Relaxed surfaces of Ir4WBi (I4/mmm)

Miller indices refer to the conventional cell with roughly a = 3.9 Å, c = 28.4 Å. A slab's termination, or an adsorbate's site, needn't be the most stable one. Unless it was free, the lattice is the bulk crystal's, which may come from another functional.

A (001) slab (2 Bi, 8 Ir and 2 W atoms), relaxed in r2SCAN:
12
Lattice="3.8966 0 0 0 3.8966 0 0 0 26.3336" pbc="T T F"
Bi 0 0 7.381
Ir 1.948 0 9.431
Ir 0 1.948 9.431
W 0 0 11.21
Ir 1.948 1.948 11.221
Ir 1.948 0 13.167
Ir 0 1.948 13.167
W 0 0 15.123
Ir 1.948 1.948 15.112
Ir 1.948 0 16.902
Ir 0 1.948 16.902
Bi 0 0 18.952

A (118) slab (10 Bi, 40 Ir and 10 W atoms), relaxed in r2SCAN:
60
Lattice="5.5107 0 0 2.7553 18.0624 0 0 0 23.9972" pbc="T T F"
Bi 2.755 0.364 7.09
Ir 1.383 2.747 7.492
Ir 4.129 2.748 7.493
Ir 2.755 4.932 7.675
W 5.511 4.995 7.73
Ir 1.353 7.268 7.845
Ir 4.159 7.267 7.844
Ir 4.164 11.763 7.944
Ir 6.859 11.762 7.944
Bi 5.512 14.091 7.934
Ir 5.51 9.538 8.012
W 2.757 9.589 8.018
Bi 2.756 16.489 9.364
Ir 1.384 0.894 9.559
Ir 4.126 0.894 9.558
W 2.755 3.164 9.625
Ir 5.511 3.145 9.699
Ir 1.369 5.532 9.935
Ir 4.142 5.532 9.935
W 5.511 7.888 10.011
Bi 2.755 12.716 10.041
Ir 2.756 7.877 10.126
Ir 4.138 10.149 10.133
Ir 6.885 10.148 10.133
Bi 5.51 14.733 11.467
W 5.51 1.375 11.732
Ir 4.143 17.194 11.702
Ir 6.878 17.194 11.702
Ir 2.756 1.408 11.775
Ir 1.378 3.772 11.999
Ir 4.133 3.772 11.999
Ir 5.51 6.135 12.222
W 2.756 6.169 12.265
Ir 1.368 8.412 12.295
Ir 4.143 8.412 12.296
Bi 5.511 10.873 12.53
Ir 4.136 15.457 13.864
Ir 6.884 15.457 13.864
Ir 2.755 17.729 13.871
Bi 2.755 12.889 13.957
W 5.511 17.718 13.986
Ir 1.386 2.011 14.062
Ir 4.124 2.011 14.062
Ir 2.755 4.398 14.298
W 5.511 4.379 14.372
Ir 1.371 6.649 14.438
Ir 4.14 6.649 14.439
Bi 2.755 9.116 14.633
W 2.754 16.017 15.98
Ir 5.511 16.068 15.985
Bi 5.51 11.515 16.063
Ir 4.162 13.844 16.053
Ir 6.857 13.843 16.053
Ir 1.402 0.275 16.153
Ir 4.107 0.276 16.153
W 2.755 2.548 16.267
Ir 5.511 2.611 16.322
Ir 1.373 4.796 16.505
Ir 4.137 4.796 16.505
Bi 5.511 7.179 16.908

A (116) slab (10 Bi, 40 Ir and 10 W atoms), relaxed in r2SCAN:
60
Lattice="5.5107 0 0 0 16.5259 0 0 0 25.6424" pbc="T T F"
Bi 0 4.85 7.562
Ir 1.361 2.547 7.736
Ir 4.15 2.547 7.736
Ir 0 0.349 8.084
W 2.755 0.364 8.075
Ir 1.356 14.605 8.231
Ir 4.155 14.605 8.231
Bi 2.755 7.656 8.397
W 0 12.327 8.429
Ir 2.755 12.27 8.385
Ir 1.384 10.078 8.496
Ir 4.127 10.078 8.496
Bi 2.755 3.753 9.73
Ir 1.375 1.235 10.098
Ir 4.136 1.235 10.098
W 0 15.516 10.318
Ir 2.755 15.52 10.399
Ir 1.369 13.165 10.538
Ir 4.142 13.165 10.538
Ir 0 10.769 10.629
W 2.755 10.79 10.553
Bi 0 6.099 10.845
Ir 1.388 8.526 10.796
Ir 4.123 8.526 10.796
Bi 0 2.326 12.299
Ir 1.369 16.348 12.48
Ir 4.142 16.348 12.48
Ir 0 14.074 12.715
Ir 1.378 11.702 12.821
Ir 4.133 11.702 12.821
W 2.755 14.124 12.763
W 0 9.281 12.879
Ir 2.755 9.33 12.927
Ir 1.386 7.056 13.162
Ir 4.124 7.056 13.162
Bi 2.755 4.553 13.343
Bi 2.755 0.78 14.798
Ir 1.367 14.879 14.846
Ir 4.143 14.879 14.846
Ir 2.755 12.636 15.014
Ir 1.387 10.24 15.104
Ir 4.124 10.24 15.104
W 0 12.614 15.089
Ir 0 7.885 15.244
W 2.755 7.889 15.324
Ir 1.38 5.643 15.544
Ir 4.13 5.643 15.544
Bi 0 3.126 15.913
Ir 1.371 13.326 17.147
Ir 4.139 13.326 17.147
W 2.755 11.077 17.214
Bi 0 15.748 17.246
Ir 0 11.134 17.258
Ir 1.399 8.8 17.412
Ir 4.111 8.8 17.412
W 0 6.514 17.568
Ir 2.755 6.529 17.558
Ir 1.395 4.331 17.906
Ir 4.116 4.331 17.906
Bi 2.755 2.029 18.08

A (101) slab (6 Bi, 24 Ir and 6 W atoms), relaxed in r2SCAN with the first 12 atoms held:
36
Lattice="3.8966 0 0 -1.9483 14.4421 0 0 0 25.6785" pbc="T T F"
Bi 1.948 7.647 11.231
Ir 0 9.689 11.509
W 1.948 11.446 11.748
Ir 0 13.391 12.013
W 0 0.894 12.278
Ir 1.948 2.65 12.517
Bi 0 4.692 12.795
Ir 1.948 9.426 13.44
Ir 0 11.205 13.682
Ir 1.948 13.128 13.944
Ir 1.948 0.609 14.205
Ir 0 2.387 14.448
Bi 1.948 8.902 6.678
Ir 0 10.465 7.627
W 1.948 12.049 7.922
Bi 0 4.684 7.956
Ir 0 13.905 8.238
W 0 1.351 8.439
Ir 1.948 2.964 8.573
Ir 1.948 10.008 9.536
Ir 0 11.76 9.877
Ir 1.948 13.661 10.041
Ir 1.948 1.091 10.381
Ir 0 2.868 10.536
Bi 1.948 7.144 15.165
Ir 0 9.133 15.38
W 1.948 10.948 15.695
Ir 0 12.872 15.808
W 0 0.315 16.208
Ir 1.948 2.15 16.398
Bi 0 4.108 16.736
Ir 1.948 8.964 17.251
Ir 0 10.731 17.406
Ir 1.948 12.62 17.656
Ir 1.948 0.065 17.917
Ir 0 1.797 18.245

A (219) slab (14 Bi, 56 Ir and 14 W atoms), relaxed in r2SCAN with the first 31 atoms held:
84
Lattice="8.7132 0 0 -2.614 16.3179 0 0 0 25.2111" pbc="T T F"
Ir -0.871 7.537 10.697
Ir 0.871 5.416 10.866
Ir 2.614 3.424 10.964
Bi 5.228 14.296 10.968
Ir -1.743 12.069 11.194
W 0 10.096 11.282
Ir 1.743 7.956 11.461
W 3.485 5.816 11.641
Ir 5.228 3.842 11.728
Bi 6.971 1.616 11.955
Ir 0.871 12.488 11.958
Ir 2.614 10.495 12.057
Ir 4.357 8.375 12.225
Ir 6.099 6.254 12.394
Ir 7.842 4.261 12.492
Bi 1.743 15.133 12.496
Ir 3.485 12.907 12.722
W 5.228 10.934 12.81
Ir 6.971 8.793 12.989
W 0 6.653 13.169
Ir 1.743 4.68 13.256
Bi 3.485 2.454 13.483
Ir 6.099 13.325 13.487
Ir -0.871 11.333 13.585
Ir 0.871 9.212 13.754
Ir 2.614 7.091 13.922
Ir 4.357 5.099 14.021
Bi -1.743 15.97 14.024
W 1.743 11.771 14.338
Ir 0 13.744 14.251
Ir 3.485 9.631 14.518
Bi 7.178 1.525 6.897
Ir 2.698 9.857 7.422
Ir 4.479 8.002 7.617
Ir 6.208 5.977 7.77
Bi 3.517 12.44 7.773
Ir 7.933 3.926 7.899
Ir 0.997 1.893 7.954
Ir 5.259 10.348 8.162
W 6.973 8.323 8.374
Ir 0.006 6.324 8.485
W 1.701 4.181 8.644
Ir 3.522 2.169 8.812
Ir -0.892 10.785 8.925
Bi 5.14 0.027 8.96
Ir 0.85 8.843 9.043
Ir 2.626 6.69 9.224
Ir 6.086 2.568 9.389
Ir 4.326 4.606 9.393
Bi -0.024 13.409 9.398
W 3.476 9.216 9.706
Ir 1.73 11.241 9.651
W 6.951 4.966 10.022
Ir 5.227 7.093 9.969
Ir -0.008 2.999 10.189
Bi 1.756 0.753 10.334
Ir 4.351 11.664 10.418
Ir 6.09 9.663 10.562
W 5.202 7.508 14.717
Ir 6.973 5.487 14.791
Bi 0.028 3.326 15.042
Ir 2.624 14.19 15.044
Ir 4.341 12.146 15.055
Ir 6.116 10.056 15.228
Ir -0.89 7.9 15.424
Ir 0.876 5.951 15.525
Ir 5.338 14.479 15.896
Ir -0.001 10.453 16.049
W -1.735 12.456 15.995
Bi 6.232 0.255 16.284
Ir 3.487 6.423 16.309
W 1.756 8.344 16.291
Ir -0.868 14.946 16.424
Ir 0.857 12.896 16.519
Bi 5.128 4.199 16.624
Ir 2.61 10.909 16.719
Ir 4.358 8.795 16.9
Ir 6.077 6.851 17.034
W 3.49 13.383 17.279
Bi 2.656 0.94 17.404
Ir 5.21 11.288 17.44
Ir 1.663 15.152 17.411
W 6.958 9.245 17.533
Ir 0.033 7.484 17.809

A (217) slab (14 Bi, 56 Ir and 14 W atoms), relaxed in r2SCAN with the first 31 atoms held:
84
Lattice="8.7132 0 0 0.8713 15.5557 0 0 0 25.8638" pbc="T T F"
Ir 6.971 0.322 11.28
Bi 0.871 13.639 11.287
W 5.228 2.294 11.386
Ir 3.485 4.441 11.418
W 1.743 6.589 11.45
Ir 8.713 8.561 11.557
Bi 6.971 10.799 11.55
Ir 0.871 0.663 12.081
Ir 7.842 2.656 12.179
Ir 6.099 4.783 12.22
Ir 4.357 6.91 12.26
Ir 2.614 8.903 12.358
Ir 3.485 1.005 12.883
Bi 6.099 14.323 12.89
W 1.743 2.977 12.99
Ir 8.713 5.125 13.021
W 6.971 7.272 13.053
Ir 5.228 9.244 13.16
Bi 3.485 11.482 13.153
Ir 6.099 1.346 13.685
Ir 4.357 3.339 13.782
Ir 2.614 5.466 13.823
Ir 0.871 7.593 13.864
Ir 7.842 9.586 13.961
Ir 8.713 1.688 14.486
Bi 2.614 15.006 14.493
W 6.971 3.66 14.593
Ir 5.228 5.808 14.625
W 3.485 7.955 14.656
Ir 1.743 9.928 14.763
Bi 8.713 12.165 14.756
Bi 7.207 0.447 6.245
Ir 0.978 0.753 7.497
Ir 7.925 2.838 7.521
Ir 6.237 4.874 7.591
Ir 4.447 6.7 7.578
Ir 6.136 14.849 7.862
Bi 5.241 9.258 8.186
W 3.464 0.932 8.274
Ir 1.731 3.103 8.295
W 8.742 5.15 8.4
Ir 6.994 7.152 8.368
Ir 8.698 14.945 8.896
Bi 4.348 13.22 8.99
Ir 6.127 1.406 9.078
Ir 4.355 3.396 9.075
Ir 2.583 5.55 9.094
Ir 0.857 7.509 9.177
W 8.732 1.66 9.701
Ir 2.587 15.178 9.689
W 5.226 5.871 9.798
Ir 6.983 3.757 9.866
Ir 3.47 7.881 9.938
Bi 1.722 10.085 9.905
Ir 5.248 15.501 10.472
Ir 2.633 1.973 10.592
Ir 0.878 4.106 10.654
Ir 7.835 6.237 10.688
Ir 6.092 8.235 10.741
Ir 2.625 2.003 15.296
Ir 0.883 3.996 15.354
Ir 7.854 6.151 15.367
Ir 6.083 8.252 15.403
Ir 4.359 10.283 15.594
Ir 5.252 2.382 16.125
Bi 7.023 0.185 16.179
W 3.507 4.388 16.216
Ir 1.741 6.448 16.269
W 8.706 8.468 16.375
Ir 7.074 10.491 16.466
Ir 7.866 2.802 16.868
Ir 6.116 4.724 16.946
Ir 2.607 8.848 16.939
Ir 4.343 6.859 16.95
Ir 0.873 10.892 17.043
Bi 5.367 12.539 17.065
W 8.675 5.145 17.62
Ir 1.725 3.352 17.729
Ir 6.941 7.184 17.708
W 5.227 9.278 17.744
Bi 3.325 0.987 17.806
Ir 3.398 11.028 18.032
Bi 1.76 13.116 18.219
Ir 4.235 3.485 18.38

A (114) slab (8 Bi, 32 Ir and 8 W atoms), relaxed in r2SCAN:
48
Lattice="5.5107 0 0 2.7553 15.3345 0 0 0 24.9115" pbc="T T F"
Ir 1.416 3.837 7.431
Ir 4.094 3.837 7.431
Bi 5.511 8.785 8.01
Ir 2.755 1.723 8.182
W 5.511 1.877 8.157
Ir 4.165 14.878 8.705
Ir 6.856 14.878 8.705
Bi 5.511 5.439 9.096
Ir 2.755 12.577 9.282
W 5.511 12.675 9.302
Ir 4.156 10.405 9.7
Ir 6.866 10.405 9.7
Ir 1.397 3 10.026
Ir 4.114 3 10.026
Bi 2.755 7.999 10.26
W 2.755 0.786 10.579
Ir 5.511 0.831 10.657
Ir 4.132 13.859 11.208
Ir 6.89 13.859 11.208
W 2.755 11.457 11.633
Ir 5.511 11.535 11.685
Bi 2.755 4.471 12.054
Ir 4.148 9.348 12.347
Ir 6.874 9.348 12.347
Ir 1.392 2.026 12.564
Ir 4.118 2.026 12.564
Bi 5.511 6.903 12.857
Ir 5.511 15.173 13.227
W 2.755 15.252 13.279
Ir 4.132 12.849 13.703
Ir 6.89 12.849 13.703
Ir 2.755 10.543 14.254
W 5.511 10.588 14.333
Bi 5.511 3.375 14.651
Ir 4.152 8.373 14.885
Ir 6.869 8.373 14.885
Ir 1.4 0.969 15.212
Ir 4.11 0.969 15.212
W 5.511 14.033 15.609
Ir 2.755 14.131 15.63
Bi 2.755 5.935 15.816
Ir 4.165 11.83 16.206
Ir 6.856 11.83 16.206
Ir 5.511 9.651 16.73
W 2.755 9.497 16.755
Bi 2.755 2.589 16.902
Ir 4.172 7.537 17.481
Ir 6.85 7.537 17.481

A (113) slab (16 Bi, 64 Ir and 16 W atoms), relaxed in r2SCAN:
96
Lattice="5.5107 0 0 2.7553 29.79 0 0 0 25.0944" pbc="T T F"
W 5.511 25.816 7.415
Ir 2.755 25.857 7.353
Ir 1.338 1.733 7.687
Ir 4.173 1.733 7.687
Bi 2.755 6.574 7.936
Ir 4.116 23.763 7.996
Ir 6.905 23.763 7.996
Ir 1.401 12.628 8.24
Ir 4.11 12.628 8.24
Bi 5.511 18.348 8.47
Bi 2.755 21.34 8.52
Ir 2.755 29.422 8.544
W 5.511 29.618 8.49
W 2.755 10.568 8.948
Ir 5.511 10.429 8.952
Ir 4.146 27.283 9.105
Ir 6.876 27.283 9.105
Bi 2.755 3.448 9.239
Ir 4.162 16.169 9.296
Ir 6.86 16.169 9.296
Ir 1.387 8.309 9.505
Ir 4.123 8.309 9.505
W 2.755 25.003 9.812
Ir 5.511 24.976 9.832
W 2.755 14.07 9.858
Ir 5.511 14.074 10.091
Bi 5.511 5.922 10.165
Ir 1.363 1.02 10.293
Ir 4.147 1.02 10.293
Ir 4.111 22.835 10.595
Ir 6.911 22.835 10.595
Ir 1.379 11.827 10.782
Ir 4.132 11.827 10.782
Bi 2.755 17.874 10.832
Ir 5.511 28.676 11.036
W 2.755 28.688 11.08
Bi 5.511 20.514 11.295
Ir 2.755 9.537 11.428
W 5.511 9.504 11.399
Ir 4.11 15.421 11.845
Ir 6.912 15.421 11.845
Ir 4.142 26.416 11.768
Ir 6.88 26.416 11.768
Bi 5.511 2.62 12.243
Ir 1.387 7.413 12.205
Ir 4.124 7.413 12.205
W 5.511 24.045 12.432
Ir 2.755 24.15 12.443
Ir 2.755 13.272 12.651
W 5.511 13.376 12.663
Ir 1.368 0.219 12.889
Ir 4.142 0.219 12.889
Bi 2.755 5.012 12.851
Ir 4.11 22 13.25
Ir 6.912 22 13.25
Ir 1.369 11.006 13.326
Ir 4.142 11.006 13.326
Ir 2.755 27.885 13.667
W 5.511 27.918 13.695
Bi 5.511 16.907 13.799
W 2.755 8.734 14.014
Ir 5.511 8.746 14.058
Bi 2.755 19.548 14.262
Ir 4.132 25.595 14.312
Ir 6.89 25.595 14.312
Ir 1.4 14.586 14.499
Ir 4.111 14.586 14.499
Ir 1.392 6.612 14.801
Ir 4.119 6.612 14.801
Bi 2.755 1.71 14.929
Ir 5.511 23.348 15.004
W 2.755 23.351 15.236
W 2.755 12.418 15.282
Ir 5.511 12.445 15.262
Ir 4.123 29.113 15.589
Ir 6.898 29.113 15.589
Ir 4.162 21.252 15.799
Ir 6.86 21.252 15.799
Bi 5.511 4.184 15.856
Ir 1.365 10.139 15.989
Ir 4.146 10.139 15.989
W 2.755 26.854 16.146
Ir 5.511 26.992 16.142
W 5.511 7.804 16.604
Ir 2.755 8 16.551
Bi 2.755 16.082 16.574
Bi 5.511 19.073 16.624
Ir 4.11 24.794 16.855
Ir 6.911 24.794 16.855
Ir 1.395 13.659 17.099
Ir 4.116 13.659 17.099
Bi 5.511 1.058 17.158
Ir 1.417 5.899 17.407
Ir 4.093 5.899 17.407
Ir 2.755 11.565 17.741
W 5.511 11.605 17.68

A (112) slab (8 Bi, 32 Ir and 8 W atoms), relaxed in r2SCAN with the first 17 atoms held:
48
Lattice="5.5107 0 0 0 14.5729 0 0 0 25.1131" pbc="T T F"
Bi 0 7.839 10.589
Ir 1.378 2.887 11.039
Ir 4.133 2.887 11.039
W 0 11.603 11.314
Ir 2.755 11.625 11.318
W 0 0.886 12.056
Ir 2.755 0.864 12.052
Ir 1.378 9.602 12.332
Ir 4.133 9.602 12.332
Bi 0 4.65 12.781
Ir 1.378 13.271 13.038
Ir 4.133 13.271 13.038
Bi 2.755 7.318 13.295
Ir 1.378 2.366 13.744
Ir 4.133 2.366 13.744
Ir 0 11.104 14.024
W 2.755 11.082 14.02
Bi 0 5.516 7.465
Ir 1.401 14.262 7.778
Ir 4.109 14.262 7.778
Bi 2.755 8.245 8.19
Ir 1.343 3.386 8.448
Ir 4.168 3.386 8.448
Ir 0 12.161 8.747
W 2.755 12.291 8.727
W 2.755 1.361 9.183
Ir 0 1.349 9.427
Ir 1.38 10.132 9.583
Ir 4.131 10.132 9.583
Bi 2.755 5.279 9.764
Ir 1.381 13.781 10.39
Ir 4.13 13.781 10.39
Ir 0 0.34 14.79
W 2.755 0.362 14.798
Ir 1.387 9.076 15.045
Ir 4.124 9.076 15.045
Bi 2.755 4.091 15.646
Ir 1.366 12.717 15.784
Ir 4.145 12.717 15.784
Bi 0 6.849 16.257
Ir 1.389 1.777 16.464
Ir 4.122 1.777 16.464
Ir 2.755 10.654 16.604
W 0 10.502 16.681
W 0 14.373 17.283
Ir 2.755 14.35 17.344
Ir 1.417 8.681 17.703
Ir 4.093 8.681 17.703

A (112) slab (8 Bi, 32 Ir and 8 W atoms), relaxed in r2SCAN:
48
Lattice="5.5107 0 0 0 14.5729 0 0 0 24.8287" pbc="T T F"
Ir 0 1.43 7.598
W 2.755 1.386 7.642
Ir 1.406 10.346 7.628
Ir 4.105 10.346 7.628
Bi 0 8.098 8.258
Bi 2.755 5.247 8.541
Ir 1.343 13.931 8.453
Ir 4.167 13.931 8.453
Ir 1.384 2.997 9.142
Ir 4.126 2.997 9.142
W 0 11.73 9.2
Ir 2.755 11.76 9.381
W 0 0.943 10.117
Ir 2.755 0.949 10.129
Ir 1.382 9.662 10.221
Ir 4.129 9.662 10.221
Bi 0 4.674 10.971
Bi 2.755 7.381 11.081
Ir 1.378 13.328 11.116
Ir 4.133 13.328 11.116
Ir 1.378 2.365 11.912
Ir 4.132 2.365 11.912
Ir 0 11.131 11.93
W 2.755 11.128 11.937
Ir 0 0.316 12.899
W 2.755 0.319 12.891
Ir 1.378 9.083 12.917
Ir 4.132 9.083 12.917
Bi 2.755 4.066 13.748
Ir 1.378 12.692 13.713
Ir 4.133 12.692 13.713
Bi 0 6.773 13.857
Ir 1.382 1.786 14.608
Ir 4.129 1.786 14.608
W 0 10.504 14.712
Ir 2.755 10.498 14.7
Ir 2.755 14.26 15.447
W 0 14.29 15.629
Ir 1.384 8.45 15.687
Ir 4.126 8.45 15.687
Bi 2.755 6.2 16.288
Ir 1.343 12.089 16.375
Ir 4.167 12.089 16.375
Bi 0 3.35 16.57
Ir 1.406 1.101 17.2
Ir 4.105 1.101 17.2
Ir 0 10.018 17.23
W 2.755 10.062 17.186
